Relaxed surfaces of Li4RuGa2 (R-3m)

Miller indices refer to the conventional cell with roughly a = 4.2 Å, c = 19.5 Å. A slab's termination, or an adsorbate's site, needn't be the most stable one. Unless it was free, the lattice is the bulk crystal's, which may come from another functional.

A (0001) slab (4 Ga, 8 Li and 2 Ru atoms), relaxed in r2SCAN:
14
Lattice="4.2266 0 0 -2.1133 3.6603 0 0 0 26.2749" pbc="T T F"
Li 0 0 7.182
Li 0 2.44 8.354
Ga 2.113 1.22 8.979
Ru 0 0 9.773
Ga 0 2.44 10.83
Li 2.113 1.22 11.525
Li 0 0 12.449
Li 0 2.44 13.826
Li 2.113 1.22 14.75
Ga 0 0 15.445
Ru 0 2.44 16.502
Ga 2.113 1.22 17.296
Li 0 0 17.921
Li 0 2.44 19.093
